Relaxed point defects in Sr4Li4Sb3As (Pm)

Each is one defect in a periodic cell, named by the atoms that it adds and removes. Nearby atoms may have rearranged, and its site needn't be the most stable one. Unless it was free, the lattice is the bulk crystal's, which may come from another functional.

Li in place of one Sb atom (As4Li17Sb11Sr16, charge +3, atomic moments summing to 0.2 μB), relaxed in r2SCAN+rVV10:
48
Lattice="-7.9022 0 -8.3428 7.9461 0 -8.3566 7.9241 -9.4685 -0.0069" pbc="T T T"
Li 5.352 -4.712 -15.201
Li 2.766 -2.34 -14.037
As 5.921 -7.103 -13.811
Sr -0.03 -0.116 -12.981
Sr 4.069 -4.497 -12.307
Sr -3.858 -0.248 -12.292
Sr 4.202 -0.117 -12.271
Li 5.097 -7.104 -11.388
Sb 2.068 -7.104 -11.252
Sb 1.848 -2.295 -11.241
Li -1.148 -2.366 -11.091
Li 6.775 -2.364 -11.094
Li 7.484 -7.097 -10.934
Li 1.389 -9.455 -9.788
Sb 6.303 -9.338 -9.756
Sb 6.299 -4.862 -9.757
Li 1.393 -4.755 -9.799
Sb 14.181 -9.465 -9.667
Sb -1.664 -4.738 -9.654
Li 9.226 -4.695 -9.737
Li 1.311 -0.047 -9.734
Sr -3.878 -2.354 -8.68
Sr 4.049 -2.38 -8.692
Sr 4.01 -7.103 -8.577
Sr 12.012 -7.101 -8.648
Sr 7.934 -2.377 -7.952
Sr 0.038 -7.104 -7.901
Sr 0.012 -2.365 -7.942
Sr 7.879 -7.106 -7.666
Sb 10.219 -4.758 -7.058
Sb 2.285 -9.458 -6.981
Sb 10.216 -9.455 -7.049
Sb 2.288 -4.749 -6.987
Li 5.343 -9.464 -6.824
Li 5.336 -4.735 -6.823
Li 5.33 -0.017 -6.848
Li 2.996 -7.105 -5.684
Li 2.766 -2.411 -5.693
Li 10.907 -7.11 -5.587
As 5.831 -2.409 -5.526
As -2.086 -2.332 -5.514
As 5.742 -7.104 -5.38
Sr -0.05 -4.62 -4.63
Sr 7.999 -4.74 -4.511
Sr 0.084 -0.002 -4.496
Sr 4.178 -4.628 -3.909
Sb 1.828 -2.444 -2.863
Li 6.662 -7.102 -2.76

Li in place of one Sb atom (As4Li17Sb11Sr16, charge -1, atomic moments summing to 0.3 μB), loosely relaxed in r2SCAN+rVV10:
48
Lattice="-7.9022 0 -8.3428 7.9461 0 -8.3566 7.9241 -9.4685 -0.0069" pbc="T T T"
Li 5.273 -4.749 -15.181
Li 2.852 -2.363 -13.993
As 5.766 -7.086 -13.793
Sr 7.907 -9.467 -12.97
Sr 4.065 -4.718 -12.22
Sr -3.879 -0.007 -12.208
Sr 4.098 -0.004 -12.191
Sb 9.701 -7.102 -11.273
Sb 1.781 -2.374 -11.268
Sb 1.8 -7.094 -11.249
Li 6.663 -2.402 -11.177
Li 6.66 -7.101 -11.137
Li -1.268 -2.364 -11.126
Li 1.265 -4.739 -9.823
Li 9.189 -4.743 -9.832
Li 1.319 -0.006 -9.834
Li 14.126 -9.467 -9.666
Sb 6.184 -4.737 -9.663
Sb -1.745 0.001 -9.652
Sb -1.743 -4.727 -9.644
Sr 3.974 -7.089 -8.71
Sr 11.903 -7.143 -8.714
Sr -3.955 -2.372 -8.697
Sr 3.97 -2.326 -8.722
Sr -0.081 -7.142 -7.945
Sr 7.867 -7.116 -7.945
Sr -0.055 -2.352 -7.923
Sr 7.839 -2.339 -7.942
Sb 10.109 -9.467 -7.025
Sb 2.208 -4.736 -7.037
Sb 10.135 -4.735 -7.049
Sb -5.683 -0.003 -7.045
Li 5.248 -9.459 -6.82
Li 5.243 -4.714 -6.831
Li 5.232 -0.002 -6.763
Li 2.822 -7.125 -5.645
Li 10.739 -7.107 -5.643
Li 2.815 -2.376 -5.636
As 5.755 -7.08 -5.526
As -2.171 -2.397 -5.514
As 5.737 -2.391 -5.434
Sr -0.033 -4.747 -4.563
Sr 7.898 -4.717 -4.574
Sr -0.034 0.001 -4.543
Sr 4.036 -4.759 -3.87
Sb 1.777 -2.381 -2.9
Li 6.653 -7.057 -2.826
Li 1.348 -0.011 -1.489

Li in place of one Sb atom (As4Li17Sb11Sr16, charge -3, atomic moments summing to 0.2 μB), loosely relaxed in r2SCAN+rVV10:
48
Lattice="-7.9022 0 -8.3428 7.9461 0 -8.3566 7.9241 -9.4685 -0.0069" pbc="T T T"
Li 5.274 -4.77 -15.172
Li 2.838 -2.353 -13.995
As 5.754 -7.054 -13.745
Sr -0.03 -0.004 -13.029
Sr 4.073 -4.681 -12.197
Sr -3.867 -0.013 -12.204
Sr 4.142 -0.004 -12.148
Sb 1.824 -7.085 -11.258
Sb 9.677 -7.105 -11.285
Sb 1.75 -2.368 -11.281
Li 6.614 -2.374 -11.165
Li 6.664 -7.101 -11.126
Li -1.269 -2.363 -11.123
Li 1.289 -0.003 -9.854
Li 1.262 -4.745 -9.821
Li 9.193 -4.735 -9.82
Li 14.089 -9.463 -9.651
Sb -1.742 0 -9.66
Sb 6.179 -4.754 -9.647
Sb -1.737 -4.71 -9.649
Sr 11.927 -7.167 -8.751
Sr 3.987 -7.085 -8.703
Sr -3.931 -2.388 -8.684
Sr 3.98 -2.301 -8.727
Sr -0.108 -7.203 -7.969
Sr 7.798 -2.264 -7.981
Sr 7.871 -7.103 -7.946
Sr -0.066 -2.37 -7.927
Sb 10.133 -4.726 -7.053
Sb 10.096 -9.463 -7.003
Sb 2.204 -4.744 -7.043
Sb -5.627 -0.004 -7.049
Li 5.251 -9.457 -6.818
Li 5.238 -4.713 -6.834
Li 5.282 -0.005 -6.763
Li 10.758 -7.087 -5.65
Li 2.827 -7.136 -5.648
As 5.763 -7.074 -5.558
Li 2.816 -2.394 -5.632
As -2.159 -2.409 -5.543
As 5.726 -2.415 -5.398
Sr -0.036 -4.754 -4.573
Sr 7.891 -4.71 -4.584
Sr 7.872 -9.465 -4.519
Sr 4.065 -4.798 -3.847
Sb 1.809 -2.391 -2.903
Li 6.635 -7.072 -2.788
Li 1.329 -0.007 -1.508

Li in place of one Sr atom (As4Li17Sb12Sr15, charge -1), relaxed in r2SCAN+rVV10:
48
Lattice="-7.9022 0 -8.3428 7.9461 0 -8.3566 7.9241 -9.4685 -0.0069" pbc="T T T"
Li 5.3 -4.735 -15.209
As 5.796 -7.114 -13.864
Li 3.032 -2.165 -13.88
Sr 0.083 0.001 -12.922
Sr 4.056 -4.74 -12.276
Sr -3.864 -0.003 -12.254
Li 3.826 -0.001 -11.606
Sb 1.803 -7.102 -11.277
Sb 9.77 -7.129 -11.259
Sb 1.843 -2.344 -11.255
Li 6.687 -7.114 -11.165
Li 6.534 -2.352 -11.213
Li -1.239 -2.343 -11.157
Li 1.307 -4.73 -9.837
Li 9.235 -4.75 -9.841
Li 1.288 -0.007 -9.821
Sb 6.184 -9.465 -9.696
Sb 14.038 -9.464 -9.731
Sb -1.743 -4.729 -9.7
Sb 6.182 -4.736 -9.706
Sr 3.977 -7.118 -8.707
Sr 11.878 -7.098 -8.731
Sr 3.954 -2.365 -8.72
Sr -3.95 -2.342 -8.703
Sr -0.05 -7.104 -7.978
Sr 7.863 -7.105 -7.958
Sr -0.058 -2.364 -7.952
Sr 7.874 -2.365 -7.988
Sb 2.177 -9.466 -7.119
Sb 2.232 -4.757 -7.039
Sb 10.161 -4.707 -7.048
Sb 2.202 0.001 -7.033
Li 13.205 -9.46 -6.86
Li 5.282 -4.722 -6.857
Li 5.046 -9.465 -6.493
Li 10.719 -7.106 -5.667
Li 2.792 -2.375 -5.661
Li 3.007 -7.308 -5.531
As 5.802 -7.029 -5.544
As -2.118 -2.436 -5.535
As 5.773 -2.356 -5.523
Sr 7.799 -9.467 -4.57
Sr -0.002 -4.746 -4.573
Sr 7.925 -4.714 -4.584
Sr 4.032 -4.733 -3.926
Li 6.519 -7.103 -2.861
Sb 1.786 -2.368 -2.928
Li 1.237 -0.006 -1.529

Sr in place of one As atom (As3Li16Sb12Sr17, charge +1, atomic moments summing to 0.6 μB), relaxed in r2SCAN+rVV10:
48
Lattice="-7.9022 0 -8.3428 7.9461 0 -8.3566 7.9241 -9.4685 -0.0069" pbc="T T T"
Li 5.378 -4.78 -15.19
Li 2.841 -2.424 -14.012
As 6.022 -7.103 -13.841
Sr 0.003 -0.128 -12.85
Sr 4.119 -9.437 -12.265
Sr 4.119 -4.768 -12.279
Sr 4.082 -0.352 -12.08
Sb 1.812 -7.103 -11.299
Sb 9.881 -7.102 -11.291
Li 6.81 -7.092 -11.178
Sb 1.817 -2.445 -11.207
Li -1.199 -2.382 -11.079
Li 6.748 -2.343 -11.076
Li 1.319 -4.772 -9.826
Li 9.239 -4.742 -9.818
Li 1.317 -0.008 -9.81
Sb 6.245 -4.713 -9.712
Sb -1.681 -0.024 -9.693
Sb -1.686 -4.713 -9.624
Sb 6.242 -0.027 -9.614
Sr 4.006 -7.101 -8.922
Sr 11.947 -7.103 -8.766
Sr -3.917 -2.383 -8.682
Sr 4.004 -2.352 -8.692
Sr -0.045 -7.108 -8.07
Sr 7.87 -7.099 -7.94
Sr 0.023 -2.399 -7.923
Sr 7.949 -2.346 -7.921
Sb 10.189 -9.457 -7.058
Sb 10.194 -4.753 -7.061
Sb 2.333 -9.39 -6.961
Sb 2.334 -4.81 -6.968
Li 5.416 -4.438 -6.945
Li -2.502 -0.282 -6.941
Li 13.28 -9.432 -6.836
Li 10.658 -7.109 -5.682
Li 2.821 -2.318 -5.663
Li 1.46 -7.102 -5.546
Sr 4.415 -7.098 -5.474
As -2.131 -2.445 -5.497
As 5.798 -2.293 -5.482
Sr 7.903 -9.464 -4.573
Sr 7.903 -4.733 -4.567
Sr -0.018 -4.599 -4.507
Sr 4.048 -4.39 -3.729
Sb 1.794 -2.288 -2.86
Li 6.667 -7.111 -2.7
Li 9.223 -9.449 -1.477

Sr in place of one As atom (As3Li16Sb12Sr17, charge +3), relaxed in r2SCAN+rVV10:
48
Lattice="-7.9022 0 -8.3428 7.9461 0 -8.3566 7.9241 -9.4685 -0.0069" pbc="T T T"
Li 5.398 -4.79 -15.217
Li 2.83 -2.422 -14.03
As 6.104 -7.106 -13.848
Sr 0.01 -0.175 -12.835
Sr 4.12 -9.424 -12.285
Sr 4.13 -4.771 -12.302
Sr 4.038 -0.432 -12.036
Sb 1.778 -7.104 -11.355
Sb 9.895 -7.105 -11.29
Li 6.825 -7.094 -11.199
Sb 1.804 -2.466 -11.182
Li -1.209 -2.38 -11.065
Li 6.759 -2.338 -11.04
Li 1.316 -4.785 -9.829
Li 9.253 -4.72 -9.823
Li 1.324 -0.019 -9.81
Sb 6.243 -9.465 -9.666
Sb -1.686 -4.741 -9.689
Sb 6.238 -4.727 -9.679
Sb 6.237 -0.004 -9.677
Sr 3.977 -7.097 -9.011
Sr 11.955 -7.106 -8.746
Sr -3.926 -2.379 -8.673
Sr 3.993 -2.356 -8.685
Sr -0.03 -7.106 -8.112
Sr 7.966 -7.096 -8.016
Sr 0.025 -2.398 -7.958
Sr 7.955 -2.341 -7.942
Sb 10.203 -9.461 -7.061
Sb 10.2 -4.748 -7.066
Sb 2.324 -9.384 -6.965
Sb 2.326 -4.823 -6.966
Li 5.363 -4.451 -6.964
Li -2.559 -0.276 -6.962
Li 13.301 -9.434 -6.851
Li 10.609 -7.104 -5.694
Li 2.811 -2.319 -5.668
Li 1.153 -7.101 -5.5
Sr 4.143 -7.105 -5.464
As -2.131 -2.381 -5.525
As 5.797 -2.355 -5.452
Sr 7.964 -4.672 -4.565
Sr 0.038 -0.065 -4.58
Sr -0.024 -4.548 -4.496
Sr 4.008 -4.316 -3.686
Sb 1.778 -2.267 -2.841
Li 6.762 -7.11 -2.732
Li 9.216 -9.437 -1.488

Sr in place of one As atom (As3Li16Sb12Sr17, charge +5), relaxed in r2SCAN+rVV10:
48
Lattice="-7.9022 0 -8.3428 7.9461 0 -8.3566 7.9241 -9.4685 -0.0069" pbc="T T T"
Li 5.391 -4.77 -15.202
Li 2.891 -2.419 -14.035
As 6.12 -7.103 -13.827
Sr 0.014 -0.201 -12.822
Sr 4.129 -9.438 -12.278
Sr 4.136 -4.771 -12.273
Sr 4.013 -0.434 -12.004
Sb 1.717 -7.108 -11.415
Sb 9.93 -7.112 -11.28
Li 6.8 -7.1 -11.21
Sb 1.814 -2.469 -11.148
Li -1.183 -2.371 -11.008
Li 6.737 -2.35 -11.031
Li 1.299 -4.791 -9.818
Li 9.273 -4.696 -9.823
Li 1.351 -0.057 -9.804
Sb 14.186 -9.46 -9.717
Sb -1.665 -4.735 -9.691
Sb 6.246 -9.437 -9.612
Sb 6.25 -4.759 -9.616
Sr 3.929 -7.098 -9.076
Sr 12.004 -7.097 -8.75
Sr -3.935 -2.411 -8.709
Sr 3.996 -2.322 -8.702
Sr 8.134 -7.113 -8.158
Sr -0.027 -7.108 -8.065
Sr 0.038 -2.394 -7.929
Sr 7.965 -2.349 -7.945
Sb 10.234 -9.462 -7.057
Sb 10.228 -4.743 -7.069
Li 5.277 -4.352 -6.994
Li -2.67 -0.39 -6.997
Sb 2.355 -9.368 -6.946
Li 13.303 -9.412 -6.851
Sb 2.357 -4.845 -6.947
Li 10.672 -7.1 -5.71
Li 2.852 -2.329 -5.675
Sr 4.061 -7.102 -5.485
As -2.12 -2.353 -5.46
As 5.804 -2.381 -5.452
Li 1.064 -7.109 -5.442
Sr 8.046 -4.559 -4.562
Sr 0.11 -0.164 -4.565
Sr -0.016 -4.544 -4.478
Sr 4.005 -4.296 -3.651
Sb 1.778 -2.275 -2.819
Li 6.873 -7.088 -2.599
Li 9.21 -9.43 -1.484

Sr in place of one As atom (As3Li16Sb12Sr17, charge -1), relaxed in r2SCAN+rVV10:
48
Lattice="-7.9022 0 -8.3428 7.9461 0 -8.3566 7.9241 -9.4685 -0.0069" pbc="T T T"
Li 5.344 -4.779 -15.188
Li 2.83 -2.428 -14.013
As 5.945 -7.102 -13.843
Sr -0.018 -0.111 -12.865
Sr 4.1 -4.766 -12.265
Sr 4.117 -9.451 -12.241
Sr 4.107 -0.276 -12.15
Sb 1.83 -7.098 -11.294
Sb 9.817 -7.102 -11.305
Li 6.761 -7.089 -11.18
Sb 1.816 -2.42 -11.236
Li -1.208 -2.386 -11.079
Li 6.722 -2.357 -11.1
Li 1.306 -4.757 -9.848
Li 9.219 -4.753 -9.823
Li 1.312 -0.007 -9.813
Sb 6.238 -4.714 -9.749
Sb -1.695 -0.043 -9.708
Sb -1.692 -4.694 -9.612
Sb 6.236 -0.037 -9.595
Sr 11.942 -7.101 -8.854
Sr 4.012 -7.111 -8.846
Sr -3.932 -2.39 -8.71
Sr 3.99 -2.341 -8.714
Sr -0.062 -7.112 -8.039
Sr 7.807 -7.099 -7.916
Sr 0.005 -2.395 -7.892
Sr 7.923 -2.359 -7.911
Sb 10.174 -9.449 -7.07
Sb 10.189 -4.761 -7.074
Sb 2.291 -9.403 -6.978
Sb 2.308 -4.79 -6.98
Li 5.431 -4.429 -6.956
Li -2.473 -0.287 -6.949
Li 13.252 -9.426 -6.843
Li 10.756 -7.112 -5.709
Li 2.822 -2.31 -5.675
Li 1.579 -7.097 -5.574
Sr 4.436 -7.092 -5.475
As -2.146 -2.473 -5.486
As 5.782 -2.263 -5.525
Sr 7.882 -9.451 -4.554
Sr 7.861 -4.746 -4.572
Sr -0.023 -4.626 -4.519
Sr 4.064 -4.439 -3.787
Sb 1.786 -2.303 -2.874
Li 6.632 -7.117 -2.663
Li 9.225 -9.453 -1.476

Sr in place of one As atom (As3Li16Sb12Sr17, charge -3), relaxed in r2SCAN+rVV10:
48
Lattice="-7.9022 0 -8.3428 7.9461 0 -8.3566 7.9241 -9.4685 -0.0069" pbc="T T T"
Li 5.422 -4.803 -15.198
Li 2.754 -2.433 -14.003
As 6.011 -7.107 -13.875
Sr -0.004 -0.134 -12.878
Sr 4.147 -9.411 -12.291
Sr 4.111 -4.809 -12.312
Sr 4.095 -0.293 -12.175
Sb 9.865 -7.097 -11.309
Sb 1.845 -7.107 -11.218
Sb 1.82 -2.434 -11.23
Li 6.82 -7.121 -11.136
Li -1.217 -2.393 -11.088
Li 6.691 -2.366 -11.144
Li 9.238 -9.431 -9.814
Li 1.36 -4.755 -9.818
Li 9.265 -4.772 -9.806
Sb 6.232 -4.722 -9.769
Sb -1.683 -0.038 -9.736
Sb -1.709 -4.694 -9.612
Sb 6.23 -0.028 -9.632
Sr 4.055 -7.124 -8.813
Sr 11.938 -7.084 -8.776
Sr -3.92 -2.391 -8.696
Sr 3.981 -2.327 -8.711
Sr -0.009 -7.11 -8.103
Sr 7.916 -2.357 -7.959
Sr 0.008 -2.388 -7.913
Sr 7.728 -7.099 -7.801
Sb 10.154 -9.446 -7.065
Sb 10.163 -4.746 -7.084
Sb 2.281 -9.421 -6.968
Sb 2.289 -4.774 -6.976
Li 5.4 -4.417 -6.967
Li 13.315 -9.408 -6.875
Li -2.486 -0.311 -6.933
Li 10.428 -7.099 -5.662
Li 2.799 -2.297 -5.665
Li 1.533 -7.107 -5.585
As 5.785 -2.25 -5.586
As -2.133 -2.503 -5.471
Sr 4.441 -7.072 -5.445
Sr 7.853 -4.77 -4.552
Sr 7.873 -9.42 -4.549
Sr 0.014 -4.641 -4.506
Sr 4.084 -4.426 -3.791
Sb 1.82 -2.287 -2.88
Li 6.63 -7.106 -2.691
Li 9.293 -9.445 -1.47

Sr in place of one As atom (As3Li16Sb12Sr17, charge +2, atomic moments summing to 0.3 μB), relaxed in r2SCAN+rVV10:
48
Lattice="-7.9022 0 -8.3428 7.9461 0 -8.3566 7.9241 -9.4685 -0.0069" pbc="T T T"
Li 5.407 -4.8 -15.202
Li 2.824 -2.429 -14.028
As 6.106 -7.106 -13.85
Sr 0.012 -0.152 -12.842
Sr 4.127 -9.423 -12.284
Sr 4.124 -4.777 -12.299
Sr 4.062 -0.401 -12.088
Sb 1.781 -7.104 -11.34
Sb 9.905 -7.102 -11.297
Li 6.841 -7.093 -11.184
Sb 1.81 -2.45 -11.197
Li -1.213 -2.368 -11.071
Li 6.742 -2.359 -11.058
Li 9.241 -9.464 -9.815
Li 1.318 -4.774 -9.838
Li 9.244 -4.749 -9.818
Sb -1.694 -4.728 -9.675
Sb 6.236 -4.728 -9.693
Sb -1.687 -0.002 -9.669
Sb 6.231 -0.012 -9.67
Sr 3.975 -7.094 -8.979
Sr 11.937 -7.102 -8.749
Sr -3.925 -2.387 -8.678
Sr 3.996 -2.351 -8.687
Sr -0.038 -7.106 -8.114
Sr 7.873 -7.1 -7.935
Sr 0.019 -2.404 -7.948
Sr 7.948 -2.339 -7.944
Sb 10.178 -9.449 -7.06
Sb 10.179 -4.757 -7.061
Sb 2.323 -9.385 -6.97
Sb 2.321 -4.817 -6.974
Li 5.399 -4.431 -6.929
Li -2.535 -0.298 -6.919
Li 13.304 -9.415 -6.85
Li 10.569 -7.106 -5.683
Li 2.802 -2.311 -5.672
Li 1.255 -7.1 -5.523
Sr 4.285 -7.103 -5.484
As -2.135 -2.454 -5.51
As 5.788 -2.283 -5.485
Sr 7.919 -4.669 -4.564
Sr -0.006 -0.067 -4.57
Sr -0.013 -4.574 -4.5
Sr 4.028 -4.347 -3.734
Sb 1.789 -2.28 -2.851
Li 6.726 -7.11 -2.742
Li 9.221 -9.446 -1.491

Sr in place of one As atom (As3Li16Sb12Sr17, charge +4, atomic moments summing to 0.2 μB), relaxed in r2SCAN+rVV10:
48
Lattice="-7.9022 0 -8.3428 7.9461 0 -8.3566 7.9241 -9.4685 -0.0069" pbc="T T T"
Li 5.399 -4.784 -15.215
Li 2.843 -2.422 -14.032
As 6.122 -7.105 -13.846
Sr 0.008 -0.188 -12.831
Sr 4.124 -9.425 -12.288
Sr 4.13 -4.774 -12.295
Sr 4.024 -0.439 -12.024
Sb 1.749 -7.107 -11.376
Sb 9.913 -7.109 -11.28
Li 6.809 -7.096 -11.212
Sb 1.804 -2.469 -11.172
Li -1.207 -2.376 -11.046
Li 6.745 -2.346 -11.037
Li 1.311 -4.788 -9.827
Li 9.257 -4.705 -9.826
Li 1.336 -0.038 -9.813
Sb 6.243 -9.452 -9.65
Sb 14.168 -9.466 -9.704
Sb -1.679 -4.737 -9.695
Sb 6.239 -4.741 -9.659
Sr 3.95 -7.096 -9.045
Sr 11.975 -7.102 -8.743
Sr -3.932 -2.394 -8.69
Sr 3.99 -2.342 -8.699
Sr -0.03 -7.109 -8.099
Sr 8.044 -7.106 -8.098
Sr 0.03 -2.397 -7.951
Sr 7.957 -2.346 -7.945
Sb 10.211 -9.46 -7.062
Sb 10.204 -4.747 -7.069
Sb 2.34 -9.374 -6.957
Sb 2.342 -4.835 -6.958
Li 5.321 -4.401 -6.983
Li -2.61 -0.328 -6.986
Li 13.304 -9.427 -6.857
Li 10.591 -7.102 -5.698
Li 2.819 -2.322 -5.672
Li 1.094 -7.101 -5.472
Sr 4.074 -7.102 -5.476
As -2.128 -2.368 -5.503
As 5.798 -2.368 -5.452
Sr 7.999 -4.62 -4.563
Sr 0.068 -0.113 -4.576
Sr -0.022 -4.541 -4.492
Sr 4.001 -4.303 -3.668
Sb 1.776 -2.268 -2.833
Li 6.81 -7.1 -2.674
Li 9.212 -9.434 -1.489

Sr in place of one As atom (As3Li16Sb12Sr17, charge -2, atomic moments summing to 0.3 μB), relaxed in r2SCAN+rVV10:
48
Lattice="-7.9022 0 -8.3428 7.9461 0 -8.3566 7.9241 -9.4685 -0.0069" pbc="T T T"
Li 5.409 -4.796 -15.198
Li 2.789 -2.435 -14.008
As 6.026 -7.105 -13.856
Sr -0.009 -0.124 -12.868
Sr 4.13 -9.412 -12.281
Sr 4.112 -4.81 -12.303
Sr 4.1 -0.296 -12.162
Sb 9.854 -7.103 -11.304
Sb 1.857 -7.099 -11.219
Sb 1.817 -2.434 -11.236
Li 6.82 -7.102 -11.146
Li -1.2 -2.402 -11.089
Li 6.709 -2.35 -11.138
Li 9.233 -9.45 -9.813
Li 9.233 -4.772 -9.81
Li 1.333 -4.748 -9.838
Sb 6.234 -4.705 -9.761
Sb -1.692 -0.05 -9.712
Sb -1.694 -4.697 -9.611
Sb 6.229 -0.03 -9.625
Sr 4.049 -7.111 -8.812
Sr 11.937 -7.101 -8.793
Sr -3.92 -2.387 -8.702
Sr 3.994 -2.333 -8.711
Sr -0.022 -7.112 -8.085
Sr 0.008 -2.385 -7.897
Sr 7.917 -2.362 -7.939
Sr 7.766 -7.098 -7.835
Sb 10.188 -9.463 -7.076
Sb 10.2 -4.741 -7.095
Sb 2.276 -9.418 -6.972
Sb 2.292 -4.779 -6.978
Li 5.407 -4.42 -6.96
Li 13.31 -9.416 -6.863
Li -2.496 -0.3 -6.938
Li 10.38 -7.105 -5.67
Li 2.803 -2.303 -5.668
Li 1.543 -7.102 -5.572
As 5.787 -2.253 -5.551
Sr 4.483 -7.086 -5.455
As -2.138 -2.49 -5.49
Sr 7.868 -9.383 -4.568
Sr 7.85 -4.809 -4.594
Sr -0.002 -4.628 -4.508
Sr 4.073 -4.422 -3.797
Sb 1.799 -2.289 -2.877
Li 6.62 -7.106 -2.675
Li 9.264 -9.455 -1.473

Sr in place of one Sb atom (As4Li16Sb11Sr17, charge +1, atomic moments summing to 0.5 μB), relaxed in r2SCAN+rVV10:
48
Lattice="-7.9022 0 -8.3428 7.9461 0 -8.3566 7.9241 -9.4685 -0.0069" pbc="T T T"
Li 5.231 -4.791 -15.126
Li 2.796 -2.375 -13.952
As 5.717 -7.077 -13.779
Sr 7.881 -9.463 -12.926
Sr -3.859 -0.005 -12.408
Sr 3.964 -4.792 -12.218
Sr 4.083 -0.005 -12.176
Sb 9.677 -7.103 -11.252
Li 6.383 -2.462 -11.338
Sb 1.75 -2.37 -11.251
Sb 1.719 -7.203 -11.182
Li 6.556 -7.113 -11.151
Li -1.369 -2.355 -11.136
Li 1.278 -0.005 -9.851
Li 1.258 -4.738 -9.806
Li 9.172 -4.732 -9.814
Sb -1.781 -4.758 -9.676
Sb 6.142 -4.705 -9.697
Li -5.192 -0.004 -9.745
Sb -1.979 -0.001 -9.672
Sr 11.907 -7.155 -8.716
Sr 3.975 -2.307 -8.722
Sr 3.956 -6.937 -8.605
Sr -3.966 -2.53 -8.587
Sr 7.805 -7.103 -8.019
Sr -0.123 -2.365 -8
Sr -0.083 -6.853 -7.714
Sr 7.821 -2.629 -7.692
Sb 10.112 -9.467 -7.11
Sb -5.842 -0.002 -7.071
Sb 10.101 -4.814 -6.994
Sb 2.178 -4.651 -6.989
Li 5.098 -9.456 -6.888
Li 5.183 -4.681 -6.764
Li 5.375 -0.01 -6.846
Li 10.657 -7.141 -5.656
Li 2.78 -7.111 -5.603
As 5.659 -7.076 -5.589
As -2.265 -2.403 -5.577
Li 2.735 -2.342 -5.649
As 5.682 -2.399 -5.417
Sr -0.105 -0.001 -4.813
Sr 7.85 -4.775 -4.5
Sr -0.07 -4.702 -4.501
Sr 3.935 -4.682 -3.855
Li 6.35 -7.002 -2.982
Sb 1.693 -2.266 -2.836
Sr -0.294 -0.005 -1.362

Sr in place of one Sb atom (As4Li16Sb11Sr17, charge +3), relaxed in r2SCAN+rVV10:
48
Lattice="-7.9022 0 -8.3428 7.9461 0 -8.3566 7.9241 -9.4685 -0.0069" pbc="T T T"
Li 5.296 -4.76 -15.217
Li 2.829 -2.331 -14.02
As 5.972 -7.104 -13.758
Sr -0.077 -0.412 -13.128
Sr 4.064 -4.527 -12.29
Sr -3.87 -0.227 -12.265
Sr 4.124 -0.026 -12.228
Li 5.18 -7.102 -11.299
Sr 8.147 -7.11 -11.344
Sb 1.833 -2.328 -11.254
Sb 2.067 -7.099 -11.243
Li -1.214 -2.413 -11.063
Li 6.697 -2.316 -11.073
Li 1.363 -9.423 -9.769
Li 1.369 -4.761 -9.791
Sb 6.306 -4.846 -9.754
Sb 6.311 -9.36 -9.747
Li 9.361 -4.611 -9.673
Li 1.432 -0.148 -9.661
Sb 14.162 -9.454 -9.643
Sb -1.686 -4.747 -9.63
Sr 11.916 -7.107 -8.753
Sr 4.045 -2.403 -8.686
Sr -3.878 -2.33 -8.656
Sr 3.996 -7.102 -8.55
Sr 7.919 -2.402 -7.995
Sr -0.01 -2.34 -7.969
Sr 0.003 -7.097 -7.871
Sr 7.88 -7.104 -7.645
Sb 2.26 -9.456 -6.982
Sb 2.261 -4.748 -6.997
Sb 10.22 -4.747 -7.022
Sb 2.29 -0.002 -6.997
Li 13.191 -9.445 -6.872
Li 5.312 -9.437 -6.79
Li 5.298 -4.756 -6.79
Li 2.849 -2.424 -5.688
Li 2.936 -7.097 -5.64
Li 10.929 -7.114 -5.597
As 5.748 -2.47 -5.547
As -2.161 -2.272 -5.531
As 5.752 -7.102 -5.39
Sr -0.089 -4.322 -4.76
Sr 7.985 -9.443 -4.481
Sr 7.969 -4.772 -4.501
Sr 4.098 -4.715 -3.857
Sb 1.811 -2.407 -2.829
Li 6.643 -7.102 -2.734

Sr in place of one Sb atom (As4Li16Sb11Sr17, charge +5), relaxed in r2SCAN+rVV10:
48
Lattice="-7.9022 0 -8.3428 7.9461 0 -8.3566 7.9241 -9.4685 -0.0069" pbc="T T T"
Li 5.308 -4.662 -15.213
Li 2.853 -2.344 -14.07
As 5.972 -7.097 -13.769
Sr -0.09 -0.429 -13.154
Sr 4.062 -4.504 -12.3
Sr -3.863 -0.233 -12.285
Sr 4.22 -0.143 -12.253
Li 5.064 -7.099 -11.359
Sr 8.005 -7.105 -11.371
Sb 2.062 -7.103 -11.248
Sb 1.837 -2.29 -11.24
Li -1.174 -2.395 -11.041
Li 6.762 -2.328 -11.037
Sb 6.328 -9.343 -9.759
Sb 6.329 -4.858 -9.765
Li 1.359 -4.779 -9.773
Sb 14.174 -9.463 -9.632
Sb -1.668 -4.742 -9.631
Li 9.211 -4.495 -9.603
Li 1.309 -0.243 -9.602
Sr 4.044 -2.398 -8.692
Sr -3.883 -2.338 -8.692
Sr 4 -7.102 -8.606
Sr 12.109 -7.096 -8.515
Sr 0.049 -7.106 -7.864
Sr -0.026 -2.369 -7.941
Sr 7.894 -2.368 -7.94
Sr 7.835 -7.104 -7.584
Sb 10.207 -4.771 -7.055
Sb 2.283 -9.449 -6.963
Sb 10.21 -9.443 -7.049
Sb 2.28 -4.764 -6.956
Li 5.276 -0.06 -6.855
Li 5.294 -9.439 -6.814
Li 5.293 -4.758 -6.809
Li 3.099 -7.115 -5.774
Li 2.833 -2.411 -5.71
Li 10.845 -7.108 -5.563
As 5.746 -2.465 -5.56
As -2.167 -2.274 -5.56
As 5.705 -7.101 -5.333
Sr -0.121 -4.31 -4.79
Sr 7.984 -9.446 -4.491
Sr 7.977 -4.757 -4.49
Sr 4.194 -4.609 -3.898
Sb 1.82 -2.45 -2.886
Li 6.646 -7.104 -2.715
Li 9.253 -9.451 -1.427
